Relaxed structures from a DFT study of Ga on Si's site at the Si core of the basal 90° Shockley partial in SiC (P63mc)

They can include metastable forms and reference structures, such as a clean host or a free molecule. Learned potentials proposed many of the starting structures, and made any amorphous part.

The defect in the dipole's cell (C448GaSi447, charge +2, net moment 1 μB), relaxed in r2SCAN:
896
Lattice="19.5527 -20.1928 -1.5565 17.7566 20.1928 1.5522 0 0 12.3107" pbc="T T T"
Si 8.975 -2.384 -0.185
C 8.89 -5.5 -0.064
C 17.573 -17.966 -0.008
Si 19.371 -17.34 -0.004
C 19.45 -15.449 -0.008
Si 15.94 -14.789 -0.006
Si 21.243 -14.824 -0.009
C 15.968 -12.904 -0.009
C 21.281 -12.922 -0.012
Si 14.207 -12.268 -0.01
Si 19.512 -12.287 -0.01
Si 24.852 -12.315 -0.019
C 14.204 -10.398 -0.013
C 19.52 -10.396 -0.011
C 24.865 -10.403 -0.014
Si 12.43 -9.782 -0.015
Si 17.743 -9.764 -0.011
Si 23.083 -9.761 -0.012
Si 28.433 -9.772 -0.015
C 12.413 -7.912 -0.02
C 17.722 -7.872 -0.011
C 23.076 -7.848 -0.01
C 28.443 -7.84 -0.009
Si 8.883 -7.346 -0.036
Si 14.172 -7.278 -0.013
Si 19.491 -7.242 -0.01
Si 24.858 -7.209 -0.009
Si 30.236 -7.223 -0.012
C 14.132 -5.403 -0.009
C 19.44 -5.351 -0.009
C 24.832 -5.292 -0.005
C 30.264 -5.302 -0.012
Si 10.645 -4.883 -0.019
Si 5.408 -4.809 -0.021
Si 15.876 -4.747 -0.007
Si 21.203 -4.711 -0.011
Si 32.086 -4.708 -0.004
Si 26.621 -4.636 0.03
C 10.654 -3.053 -0.009
C 5.488 -2.924 -0.018
C 15.779 -2.856 0
C 21.093 -2.812 -0.015
C 32.167 -2.796 -0.004
Si 13.991 -2.253 0.003
Si 3.788 -2.237 0.013
Si 19.27 -2.2 -0.008
Si 30.385 -2.157 -0.006
Si 24.662 -2.132 0.008
C 13.791 -0.366 0.027
C 19.067 -0.313 -0.006
C 30.669 -0.253 -0.009
C 35.997 -0.304 0
C 26.579 -2.697 0.083
C 4.05 -0.345 0.074
Si 5.932 0.243 0.125
Si 11.994 0.229 0.071
Si 27.208 0.559 0.394
Si 9.407 0.205 1.202
C 8.071 -3.025 1.362
Si 25.097 0.541 1.409
C 8.969 2.095 1.413
C 20.226 -17.98 1.538
C 22.116 -15.467 1.531
C 16.803 -15.432 1.531
Si 23.919 -14.854 1.523
Si 18.585 -14.806 1.53
C 13.324 -12.878 1.529
C 18.621 -12.912 1.528
C 23.951 -12.942 1.522
Si 16.857 -12.277 1.528
Si 22.178 -12.298 1.527
C 11.549 -10.404 1.525
C 16.859 -10.396 1.527
C 22.19 -10.397 1.527
C 27.539 -10.414 1.523
Si 9.773 -9.796 1.521
Si 15.085 -9.771 1.527
Si 20.408 -9.763 1.528
Si 25.76 -9.763 1.525
C 9.765 -7.936 1.51
C 15.064 -7.89 1.525
C 20.392 -7.863 1.529
C 25.762 -7.838 1.529
Si 11.53 -7.318 1.525
Si 16.825 -7.255 1.528
Si 22.167 -7.23 1.529
Si 27.55 -7.203 1.534
C 6.256 -5.452 1.516
C 11.51 -5.46 1.529
C 16.776 -5.37 1.531
C 22.122 -5.332 1.53
C 27.559 -5.279 1.545
Si 8.029 -4.873 1.457
Si 13.243 -4.784 1.529
Si 18.529 -4.726 1.531
Si 23.893 -4.685 1.53
Si 29.385 -4.675 1.539
C 2.885 -2.869 1.543
C 13.171 -2.894 1.541
C 18.42 -2.832 1.533
C 23.785 -2.785 1.527
C 29.457 -2.77 1.546
Si 6.372 -2.356 1.527
Si 11.398 -2.309 1.526
Si 16.614 -2.216 1.54
Si 21.945 -2.179 1.527
Si 33.122 -2.188 1.541
C 21.711 -0.294 1.517
C 33.364 -0.289 1.528
Si 19.903 0.33 1.532
Si 35.171 0.337 1.539
C 14.387 2.177 1.549
C 19.731 2.22 1.537
C 24.913 2.39 1.546
Si 5.181 2.795 1.546
Si 10.754 2.756 1.515
Si 16.157 2.821 1.544
Si 21.469 2.87 1.533
C 5.246 4.696 1.537
C 10.689 4.658 1.531
C 16.071 4.711 1.541
C 21.398 4.751 1.539
C 31.919 4.782 1.547
Si 7.056 5.304 1.509
Si 12.47 5.313 1.539
Si 17.838 5.356 1.54
Si 23.143 5.414 1.544
Si 28.422 5.472 1.549
C 7.076 7.226 1.527
C 12.445 7.224 1.541
C 17.8 7.251 1.541
C 23.118 7.289 1.542
C 28.425 7.33 1.541
Si 10.655 7.847 1.538
Si 16.013 7.868 1.542
Si 21.34 7.893 1.541
Si 26.649 7.93 1.544
C 10.659 9.767 1.543
C 16.007 9.764 1.544
C 21.328 9.769 1.541
C 26.644 9.785 1.536
Si 14.23 10.397 1.544
Si 19.557 10.398 1.543
Si 24.866 10.392 1.538
C 14.251 12.307 1.548
C 19.571 12.289 1.545
C 24.866 12.256 1.534
Si 16.04 12.926 1.548
Si 21.346 12.902 1.542
C 21.388 14.783 1.544
Si 27.665 -2.108 1.601
C 11.158 -0.42 1.593
C 1.337 -0.317 1.555
C 16.403 -0.331 1.558
Si 3.15 0.303 1.571
Si 14.576 0.285 1.583
Si 29.941 0.398 1.568
C 3.348 2.194 1.554
C 30.085 2.287 1.564
Si 31.86 2.903 1.557
Si 26.654 3.014 1.592
C 26.662 4.86 1.568
C 16.093 14.823 1.552
Si 17.891 15.448 1.552
C 17.999 17.347 1.558
Si 16.253 17.99 1.558
C 28.182 -0.244 1.739
C 6.743 -0.521 1.76
C 8.276 -0.525 2.472
Si 8.808 -2.355 2.906
Si 8.882 -7.333 3.044
C 8.879 -5.475 3.019
Si 10.618 -4.827 3.049
Si 24.683 -2.128 3.036
C 30.82 -0.252 3.047
C 24.401 -0.241 2.984
Si 22.555 0.363 3.037
Si 7.942 2.717 2.972
C 7.953 4.64 3.027
C 17.569 -17.965 3.073
Si 19.366 -17.339 3.074
C 19.448 -15.448 3.07
Si 15.951 -14.776 3.069
Si 21.24 -14.823 3.068
C 15.975 -12.895 3.068
C 21.28 -12.922 3.066
Si 14.209 -12.269 3.068
Si 19.511 -12.287 3.068
Si 24.854 -12.317 3.059
C 14.206 -10.4 3.066
C 19.519 -10.396 3.068
C 24.866 -10.404 3.064
Si 12.432 -9.787 3.063
Si 17.742 -9.765 3.067
Si 23.084 -9.762 3.066
Si 28.433 -9.771 3.064
C 12.419 -7.922 3.059
C 17.721 -7.873 3.068
C 23.076 -7.849 3.068
C 28.443 -7.84 3.073
Si 14.174 -7.279 3.063
Si 19.49 -7.243 3.068
Si 24.858 -7.21 3.067
Si 30.236 -7.219 3.078
C 14.136 -5.404 3.064
C 19.438 -5.352 3.07
C 24.833 -5.294 3.067
C 30.263 -5.296 3.089
Si 5.408 -4.815 3.066
Si 15.876 -4.745 3.07
Si 21.201 -4.711 3.068
Si 32.089 -4.707 3.08
Si 26.621 -4.638 3.069
C 5.493 -2.938 3.074
C 10.576 -2.934 3.056
C 15.776 -2.852 3.077
C 21.09 -2.814 3.068
C 32.18 -2.806 3.088
C 26.573 -2.698 3.063
Si 3.783 -2.247 3.083
Si 13.982 -2.246 3.085
Si 19.269 -2.2 3.072
Si 30.414 -2.124 3.084
C 13.706 -0.365 3.139
C 3.967 -0.349 3.114
C 19.067 -0.314 3.072
C 35.998 -0.304 3.088
Si 5.764 0.241 3.149
Si 0.504 0.322 3.101
Si 17.256 0.312 3.085
Si 32.569 0.364 3.077
C 6.066 2.131 3.069
C 11.665 2.119 3.086
C 17.077 2.204 3.08
C 22.355 2.248 3.074
C 32.709 2.255 3.084
C 27.527 2.384 3.131
Si 2.486 2.83 3.096
Si 13.456 2.781 3.089
Si 18.828 2.845 3.075
Si 24.062 2.943 3.086
Si 34.488 2.875 3.084
Si 29.277 3.012 3.093
C 13.38 4.68 3.08
C 18.744 4.73 3.078
C 24.029 4.809 3.093
C 29.299 4.857 3.081
Si 9.759 5.275 3.065
Si 15.158 5.334 3.081
Si 20.499 5.378 3.077
Si 31.07 5.446 3.084
Si 25.776 5.465 3.096
C 9.758 7.204 3.075
C 15.124 7.237 3.081
C 20.464 7.264 3.079
C 25.768 7.324 3.085
Si 7.978 7.856 3.07
Si 13.334 7.856 3.082
Si 18.682 7.88 3.08
Si 23.991 7.915 3.081
Si 29.311 7.931 3.081
C 13.333 9.764 3.084
C 18.672 9.766 3.081
C 23.982 9.777 3.078
Si 11.554 10.409 3.083
Si 16.898 10.398 3.083
Si 22.209 10.397 3.08
C 11.57 12.336 3.088
C 16.918 12.297 3.086
C 22.216 12.275 3.08
Si 13.368 12.942 3.088
Si 18.699 12.918 3.085
Si 23.989 12.874 3.073
C 13.412 14.846 3.092
C 18.751 14.809 3.089
Si 20.538 15.429 3.086
Si 15.224 15.46 3.092
C 15.327 17.362 3.096
Si 18.909 17.979 3.099
Si 11.824 0.22 3.187
Si 27.871 0.576 3.413
Si 8.339 0.214 4.294
C 8.057 -3.004 4.496
Si 29.975 0.548 4.496
C 8.796 2.081 4.503
C 20.221 -17.979 4.614
Si 22.034 -17.36 4.615
C 22.114 -15.466 4.606
C 16.8 -15.434 4.609
Si 23.918 -14.852 4.599
Si 18.583 -14.807 4.61
C 13.321 -12.884 4.607
C 18.62 -12.913 4.607
C 23.951 -12.941 4.598
Si 16.857 -12.277 4.608
Si 22.177 -12.298 4.604
C 11.549 -10.404 4.602
C 16.859 -10.396 4.607
C 22.19 -10.397 4.605
C 27.538 -10.415 4.6
Si 9.773 -9.798 4.596
Si 15.085 -9.77 4.605
Si 20.409 -9.763 4.606
Si 25.76 -9.763 4.603
C 9.766 -7.939 4.583
C 15.063 -7.888 4.604
C 20.394 -7.861 4.607
C 25.76 -7.836 4.607
Si 11.529 -7.316 4.588
Si 16.825 -7.254 4.606
Si 22.17 -7.228 4.606
Si 27.544 -7.195 4.61
C 6.256 -5.458 4.598
C 11.509 -5.454 4.582
C 16.775 -5.37 4.609
C 22.128 -5.327 4.607
C 27.535 -5.256 4.619
Si 8.021 -4.864 4.556
Si 13.25 -4.795 4.603
Si 18.529 -4.727 4.609
Si 23.904 -4.679 4.604
Si 29.337 -4.622 4.612
C 2.887 -2.864 4.625
C 13.185 -2.916 4.612
C 18.419 -2.833 4.612
C 23.818 -2.767 4.596
C 29.332 -2.634 4.611
Si 11.417 -2.362 4.626
Si 6.376 -2.297 4.61
Si 16.616 -2.217 4.616
Si 21.957 -2.179 4.601
Si 33.128 -2.181 4.618
Si 27.381 -2.089 4.649
C 16.417 -0.331 4.623
C 21.726 -0.293 4.584
C 33.358 -0.285 4.625
Si 14.601 0.287 4.64
Si 19.903 0.331 4.605
Si 35.159 0.338 4.628
Si 25.106 0.4 4.557
C 3.362 2.188 4.639
C 14.403 2.18 4.623
C 19.727 2.22 4.615
C 24.957 2.292 4.614
C 30.14 2.395 4.62
Si 10.685 2.683 4.599
Si 5.201 2.781 4.63
Si 16.165 2.825 4.62
Si 21.461 2.871 4.609
Si 31.895 2.946 4.621
Si 26.658 3.003 4.639
C 10.656 4.617 4.611
C 5.253 4.685 4.617
C 16.076 4.713 4.618
C 21.395 4.753 4.617
C 31.938 4.812 4.621
C 26.658 4.851 4.635
Si 7.063 5.29 4.589
Si 12.453 5.292 4.616
Si 17.841 5.357 4.618
Si 23.136 5.426 4.619
Si 28.422 5.465 4.625
C 7.079 7.218 4.605
C 12.437 7.213 4.618
C 17.801 7.251 4.619
C 23.115 7.296 4.62
C 28.424 7.326 4.621
Si 10.653 7.848 4.615
Si 16.014 7.869 4.619
Si 21.337 7.896 4.619
Si 26.649 7.931 4.62
C 10.658 9.767 4.62
C 16.008 9.764 4.622
C 21.327 9.77 4.619
C 26.644 9.785 4.613
Si 14.231 10.399 4.622
Si 19.556 10.399 4.621
Si 24.867 10.394 4.615
C 14.251 12.308 4.626
C 19.57 12.288 4.623
C 24.867 12.261 4.611
Si 16.041 12.927 4.626
Si 21.345 12.902 4.621
C 16.094 14.823 4.63
C 21.387 14.782 4.623
Si 17.892 15.449 4.63
C 18.001 17.349 4.637
Si 16.254 17.991 4.638
C 6.592 -0.402 4.69
C 1.35 -0.317 4.651
C 26.86 -0.245 4.713
Si 3.176 0.298 4.673
C 11.028 -0.533 4.836
C 9.485 -0.553 5.513
Si 8.975 -2.384 5.97
C 19.447 -15.45 6.149
Si 15.937 -14.79 6.145
Si 21.241 -14.825 6.147
C 15.967 -12.904 6.145
C 21.28 -12.923 6.144
Si 14.206 -12.267 6.144
Si 19.511 -12.288 6.145
Si 24.852 -12.315 6.137
C 14.204 -10.398 6.143
C 19.52 -10.397 6.145
C 24.864 -10.403 6.142
Si 12.429 -9.783 6.141
Si 17.743 -9.765 6.145
Si 23.083 -9.762 6.144
Si 28.433 -9.771 6.14
C 12.413 -7.912 6.136
C 17.722 -7.872 6.145
C 23.075 -7.849 6.145
C 28.442 -7.838 6.146
Si 8.883 -7.346 6.119
Si 14.172 -7.278 6.143
Si 19.491 -7.242 6.146
Si 24.856 -7.211 6.146
Si 30.234 -7.218 6.14
C 8.89 -5.5 6.092
C 14.132 -5.403 6.146
C 19.44 -5.351 6.147
C 24.828 -5.296 6.149
C 30.258 -5.294 6.138
Si 10.645 -4.883 6.136
Si 5.408 -4.809 6.135
Si 15.876 -4.747 6.148
Si 21.204 -4.71 6.146
Si 32.08 -4.699 6.147
C 10.654 -3.054 6.146
C 5.488 -2.924 6.138
C 21.096 -2.811 6.144
C 32.155 -2.788 6.144
Si 19.271 -2.2 6.149
Si 30.373 -2.121 6.134
C 24.3 -0.261 6.106
C 30.646 -0.221 6.096
Si 22.504 0.366 6.134
Si 32.494 0.376 6.133
C 11.692 2.121 6.142
C 22.355 2.251 6.148
Si 7.953 2.721 6.091
Si 24.065 2.947 6.133
C 7.957 4.643 6.126
Si 9.759 5.279 6.145
Si 7.977 7.856 6.147
C 17.562 -17.966 6.151
Si 19.365 -17.341 6.153
Si 26.616 -4.646 6.174
C 15.779 -2.856 6.155
C 26.56 -2.712 6.217
Si 13.991 -2.253 6.158
Si 3.788 -2.237 6.169
Si 24.661 -2.144 6.161
C 13.79 -0.366 6.182
C 4.051 -0.345 6.23
C 19.072 -0.313 6.153
C 35.989 -0.304 6.168
Si 11.994 0.229 6.226
Si 0.491 0.323 6.178
Si 17.248 0.312 6.166
C 6.097 2.14 6.186
C 17.075 2.203 6.162
C 32.691 2.257 6.161
C 27.508 2.377 6.186
Si 13.468 2.793 6.153
Si 18.828 2.843 6.157
Si 34.48 2.872 6.162
Si 29.272 2.975 6.158
C 13.384 4.686 6.155
C 18.745 4.729 6.158
C 24.031 4.808 6.152
C 29.29 4.833 6.164
Si 15.161 5.337 6.156
Si 20.5 5.377 6.157
Si 31.064 5.438 6.158
Si 25.776 5.47 6.163
C 9.759 7.207 6.153
C 15.125 7.239 6.158
C 20.465 7.264 6.158
C 25.767 7.326 6.159
Si 13.335 7.855 6.156
Si 18.682 7.88 6.159
Si 23.99 7.916 6.158
Si 29.311 7.931 6.158
C 13.334 9.762 6.159
C 18.672 9.766 6.16
C 23.982 9.778 6.155
Si 11.556 10.406 6.16
Si 16.898 10.398 6.161
Si 22.209 10.396 6.157
C 11.575 12.327 6.165
C 16.918 12.298 6.165
C 22.216 12.274 6.158
Si 13.37 12.941 6.167
Si 18.699 12.919 6.163
Si 23.99 12.871 6.152
C 13.416 14.844 6.172
C 18.751 14.81 6.167
Si 20.538 15.432 6.165
Si 15.225 15.461 6.17
C 15.33 17.362 6.176
Si 18.91 17.979 6.18
Si 5.932 0.243 6.28
Si 27.235 0.569 6.338
Si 9.407 0.205 7.357
C 8.072 -3.025 7.518
Si 8.029 -4.873 7.612
Si 29.88 0.42 7.645
Si 25.026 0.553 7.589
C 8.969 2.095 7.569
C 20.223 -17.981 7.693
C 22.115 -15.468 7.687
C 16.795 -15.434 7.686
Si 23.918 -14.854 7.679
Si 18.581 -14.807 7.686
C 13.325 -12.88 7.684
C 18.618 -12.914 7.684
C 23.951 -12.942 7.678
Si 16.854 -12.28 7.684
Si 22.177 -12.298 7.682
C 11.549 -10.405 7.681
C 16.858 -10.399 7.683
C 22.19 -10.397 7.683
C 27.539 -10.414 7.678
Si 9.772 -9.798 7.677
Si 15.085 -9.772 7.682
Si 20.409 -9.764 7.684
Si 25.76 -9.763 7.681
C 9.765 -7.937 7.665
C 15.064 -7.891 7.681
C 20.393 -7.863 7.685
C 25.761 -7.838 7.684
Si 11.53 -7.319 7.68
Si 16.825 -7.255 7.684
Si 22.168 -7.231 7.684
Si 27.548 -7.203 7.689
C 6.256 -5.452 7.671
C 11.51 -5.46 7.684
C 16.776 -5.37 7.686
C 22.123 -5.332 7.686
C 27.555 -5.276 7.698
Si 13.243 -4.784 7.684
Si 18.529 -4.727 7.686
Si 23.895 -4.686 7.688
Si 29.38 -4.677 7.691
C 2.884 -2.869 7.699
C 13.17 -2.894 7.696
C 18.419 -2.833 7.688
C 23.792 -2.781 7.689
C 29.443 -2.77 7.693
Si 6.372 -2.356 7.683
Si 11.398 -2.309 7.681
Si 16.613 -2.216 7.696
Si 21.948 -2.182 7.687
Si 33.1 -2.185 7.691
Si 27.641 -2.139 7.707
C 11.158 -0.42 7.748
C 1.337 -0.317 7.713
C 16.401 -0.331 7.712
C 21.724 -0.292 7.686
C 28.105 -0.296 7.663
C 33.303 -0.283 7.688
Si 3.15 0.302 7.727
Si 14.575 0.285 7.738
Si 19.903 0.331 7.695
Si 35.144 0.34 7.7
C 3.348 2.193 7.71
C 14.387 2.177 7.705
C 19.735 2.221 7.695
C 30.066 2.292 7.7
C 24.926 2.383 7.691
Si 5.181 2.795 7.702
Si 10.754 2.756 7.671
Si 16.157 2.822 7.7
Si 21.471 2.874 7.693
Si 31.85 2.904 7.693
Si 26.662 3.04 7.72
C 5.246 4.695 7.692
C 10.689 4.658 7.686
C 16.071 4.712 7.696
C 21.401 4.752 7.697
C 31.914 4.781 7.699
C 26.657 4.876 7.703
Si 7.056 5.304 7.665
Si 12.47 5.313 7.694
Si 17.838 5.356 7.696
Si 23.146 5.413 7.7
Si 28.425 5.473 7.7
C 7.076 7.226 7.683
C 12.444 7.224 7.696
C 17.8 7.251 7.697
C 23.121 7.287 7.698
C 28.427 7.33 7.698
Si 10.655 7.848 7.693
Si 16.013 7.869 7.698
Si 21.341 7.893 7.697
Si 26.65 7.929 7.698
C 10.658 9.768 7.698
C 16.007 9.764 7.7
C 21.329 9.768 7.696
C 26.644 9.784 7.691
Si 14.23 10.398 7.7
Si 19.557 10.398 7.698
Si 24.866 10.392 7.693
C 14.251 12.307 7.705
C 19.571 12.288 7.701
C 24.866 12.256 7.69
Si 16.04 12.927 7.705
Si 21.347 12.902 7.698
C 16.093 14.824 7.709
C 21.388 14.783 7.7
Si 17.891 15.449 7.708
C 17.997 17.348 7.716
Si 16.25 17.991 7.716
C 6.744 -0.521 7.915
C 8.277 -0.525 8.627
Si 8.809 -2.355 9.061
Si 7.942 2.717 9.128
C 17.561 -17.965 9.226
Si 19.364 -17.34 9.228
C 19.446 -15.449 9.225
Si 15.944 -14.784 9.227
Si 21.239 -14.823 9.223
C 15.97 -12.902 9.224
C 21.279 -12.922 9.221
Si 14.207 -12.27 9.225
Si 19.51 -12.288 9.223
Si 24.854 -12.317 9.214
C 14.206 -10.402 9.222
C 19.519 -10.397 9.223
C 24.866 -10.404 9.219
Si 12.432 -9.787 9.219
Si 17.742 -9.766 9.223
Si 23.084 -9.761 9.221
Si 28.433 -9.771 9.22
C 12.419 -7.922 9.214
C 17.721 -7.874 9.223
C 23.078 -7.848 9.223
C 28.441 -7.839 9.229
Si 8.883 -7.334 9.2
Si 14.174 -7.28 9.218
Si 19.49 -7.243 9.224
Si 24.86 -7.209 9.223
Si 30.235 -7.222 9.232
C 8.879 -5.476 9.175
C 14.135 -5.404 9.219
C 19.439 -5.352 9.225
C 24.837 -5.292 9.224
C 30.259 -5.3 9.242
Si 5.409 -4.815 9.221
Si 10.618 -4.827 9.204
Si 15.876 -4.745 9.225
Si 21.202 -4.712 9.224
Si 32.081 -4.705 9.234
Si 26.627 -4.635 9.23
C 5.494 -2.938 9.229
C 10.576 -2.934 9.211
C 15.775 -2.852 9.232
C 21.09 -2.816 9.223
C 32.156 -2.792 9.242
C 26.593 -2.684 9.228
Si 3.783 -2.247 9.238
Si 13.982 -2.246 9.24
Si 19.268 -2.201 9.228
Si 30.37 -2.158 9.246
Si 24.701 -2.141 9.202
C 19.062 -0.315 9.226
C 35.987 -0.303 9.239
C 24.463 -0.24 9.175
C 30.632 -0.246 9.225
Si 17.253 0.312 9.239
Si 22.556 0.37 9.214
Si 32.527 0.382 9.232
C 6.066 2.13 9.225
C 11.665 2.119 9.242
C 17.078 2.204 9.236
C 22.368 2.251 9.232
C 32.679 2.259 9.24
Si 13.456 2.781 9.244
Si 18.828 2.846 9.232
Si 34.478 2.875 9.239
Si 29.257 3.005 9.225
C 7.954 4.64 9.182
C 13.379 4.68 9.235
C 18.745 4.731 9.233
C 24.038 4.803 9.248
C 29.301 4.85 9.24
Si 9.759 5.275 9.221
Si 15.158 5.334 9.236
Si 20.5 5.378 9.235
Si 31.066 5.445 9.236
C 9.758 7.204 9.231
C 15.123 7.237 9.237
C 20.465 7.264 9.235
C 25.77 7.321 9.241
Si 7.977 7.856 9.225
Si 13.333 7.856 9.237
Si 18.682 7.88 9.235
Si 23.993 7.914 9.237
Si 29.311 7.93 9.237
C 13.332 9.764 9.239
C 18.672 9.766 9.237
C 23.983 9.776 9.233
Si 11.554 10.411 9.237
Si 16.898 10.398 9.238
Si 22.21 10.396 9.235
C 11.568 12.338 9.241
C 16.918 12.298 9.242
C 22.216 12.274 9.236
Si 13.366 12.945 9.242
Si 18.699 12.918 9.241
Si 23.99 12.874 9.228
C 18.751 14.809 9.245
C 13.407 14.852 9.246
Si 20.538 15.429 9.242
Si 15.219 15.464 9.247
C 13.705 -0.365 9.294
C 3.969 -0.349 9.269
Si 5.765 0.24 9.304
Si 11.823 0.22 9.343
Si 0.501 0.321 9.254
Ga 27.584 0.568 9.335
C 27.508 2.478 9.259
Si 2.485 2.83 9.251
Si 24.079 2.939 9.257
Si 25.783 5.462 9.254
C 15.312 17.369 9.252
Si 18.908 17.979 9.254
Si 8.34 0.214 10.45
C 9.766 -7.939 10.738
Si 11.529 -7.316 10.744
C 11.509 -5.454 10.737
Si 8.021 -4.864 10.711
C 8.057 -3.004 10.651
C 21.716 -0.295 10.737
C 8.796 2.081 10.659
Si 7.063 5.29 10.744
C 20.223 -17.979 10.766
Si 22.036 -17.36 10.769
C 22.115 -15.465 10.761
C 16.798 -15.435 10.765
Si 23.918 -14.852 10.753
Si 18.583 -14.807 10.765
C 13.321 -12.887 10.764
C 18.619 -12.914 10.763
C 23.951 -12.941 10.753
Si 16.855 -12.28 10.764
Si 22.177 -12.298 10.759
C 11.55 -10.404 10.758
C 16.858 -10.398 10.762
C 22.19 -10.396 10.76
C 27.538 -10.415 10.755
Si 9.773 -9.799 10.752
Si 15.085 -9.77 10.76
Si 20.409 -9.763 10.761
Si 25.76 -9.763 10.759
C 15.063 -7.889 10.759
C 20.394 -7.861 10.762
C 25.761 -7.837 10.763
Si 16.825 -7.255 10.761
Si 22.171 -7.228 10.762
Si 27.544 -7.195 10.768
C 6.257 -5.458 10.753
C 16.775 -5.37 10.764
C 22.13 -5.327 10.762
C 27.536 -5.256 10.78
Si 13.249 -4.795 10.758
Si 18.528 -4.727 10.764
Si 23.906 -4.678 10.761
Si 29.342 -4.639 10.775
C 2.887 -2.864 10.779
C 13.185 -2.916 10.768
C 18.417 -2.834 10.766
C 23.822 -2.769 10.752
C 29.345 -2.669 10.783
Si 11.417 -2.362 10.781
Si 6.376 -2.297 10.765
Si 16.614 -2.217 10.771
Si 21.958 -2.18 10.756
Si 33.119 -2.187 10.772
Si 27.428 -2.094 10.834
C 6.593 -0.402 10.845
C 1.352 -0.317 10.801
C 16.414 -0.331 10.777
C 33.33 -0.284 10.768
Si 3.178 0.298 10.826
Si 14.6 0.287 10.795
Si 19.9 0.33 10.757
Si 35.155 0.339 10.776
Si 25.171 0.409 10.774
Si 30.144 0.544 10.782
C 3.363 2.188 10.793
C 14.403 2.18 10.777
C 19.73 2.221 10.769
C 24.975 2.291 10.784
C 30.08 2.348 10.786
Si 10.685 2.683 10.754
Si 5.201 2.781 10.785
Si 16.164 2.825 10.774
Si 21.466 2.872 10.771
Si 31.883 2.937 10.783
Si 26.673 3.006 10.821
C 10.656 4.617 10.766
C 5.253 4.685 10.772
C 16.075 4.713 10.773
C 21.398 4.753 10.772
C 31.92 4.797 10.78
C 26.661 4.855 10.802
Si 12.453 5.293 10.771
Si 17.841 5.358 10.773
Si 23.14 5.424 10.778
Si 28.425 5.461 10.787
C 7.079 7.218 10.76
C 12.436 7.213 10.773
C 17.801 7.252 10.774
C 23.117 7.294 10.774
C 28.427 7.323 10.778
Si 10.653 7.848 10.77
Si 16.014 7.869 10.775
Si 21.338 7.895 10.774
Si 26.651 7.926 10.779
C 10.658 9.768 10.775
C 16.007 9.765 10.776
C 21.328 9.77 10.774
C 26.644 9.781 10.769
Si 14.23 10.4 10.777
Si 19.556 10.399 10.776
Si 24.868 10.393 10.771
C 14.25 12.31 10.78
C 19.57 12.288 10.778
C 24.867 12.26 10.766
Si 16.04 12.928 10.78
Si 21.346 12.901 10.776
C 16.092 14.826 10.784
C 21.387 14.781 10.778
Si 17.891 15.45 10.784
C 17.996 17.35 10.791
Si 16.247 17.992 10.79
C 11.028 -0.533 10.992
C 27.062 -0.248 10.998
C 9.485 -0.553 11.668
Si 7.953 2.721 12.247
C 24.286 -0.264 12.253
Si 0.496 0.323 12.327
Si 17.247 0.312 12.319
Si 22.516 0.355 12.278
Si 32.545 0.374 12.317
C 6.097 2.14 12.341
C 11.692 2.121 12.297
C 17.074 2.203 12.315
C 22.358 2.247 12.301
C 32.687 2.255 12.318
Si 13.468 2.793 12.308
Si 18.827 2.843 12.311
Si 24.068 2.945 12.308
Si 34.484 2.874 12.32
C 7.957 4.643 12.282
C 13.384 4.686 12.31
C 18.744 4.729 12.311
C 24.031 4.809 12.308
C 29.292 4.824 12.326
Si 9.759 5.279 12.3
Si 15.161 5.337 12.311
Si 20.5 5.377 12.312
Si 31.06 5.434 12.324
Si 25.779 5.463 12.332
C 9.759 7.207 12.308
C 15.125 7.239 12.313
C 20.465 7.264 12.313
C 25.768 7.322 12.32
Si 7.977 7.856 12.302
Si 13.335 7.855 12.311
Si 18.682 7.88 12.314
Si 23.992 7.914 12.314
Si 29.311 7.931 12.315
C 13.334 9.762 12.314
C 18.672 9.766 12.315
C 23.983 9.776 12.31
Si 11.556 10.405 12.315
Si 16.898 10.398 12.316
Si 22.209 10.396 12.313
C 11.574 12.326 12.32
C 16.917 12.298 12.319
C 22.216 12.273 12.313
Si 13.369 12.94 12.32
Si 18.699 12.919 12.318
Si 23.99 12.871 12.308
C 13.414 14.846 12.324
C 18.751 14.81 12.321
Si 20.539 15.431 12.32
Si 15.224 15.461 12.325
C 15.324 17.365 12.329
Si 18.91 17.979 12.333
C 27.508 2.374 12.38
Si 29.249 2.963 12.36
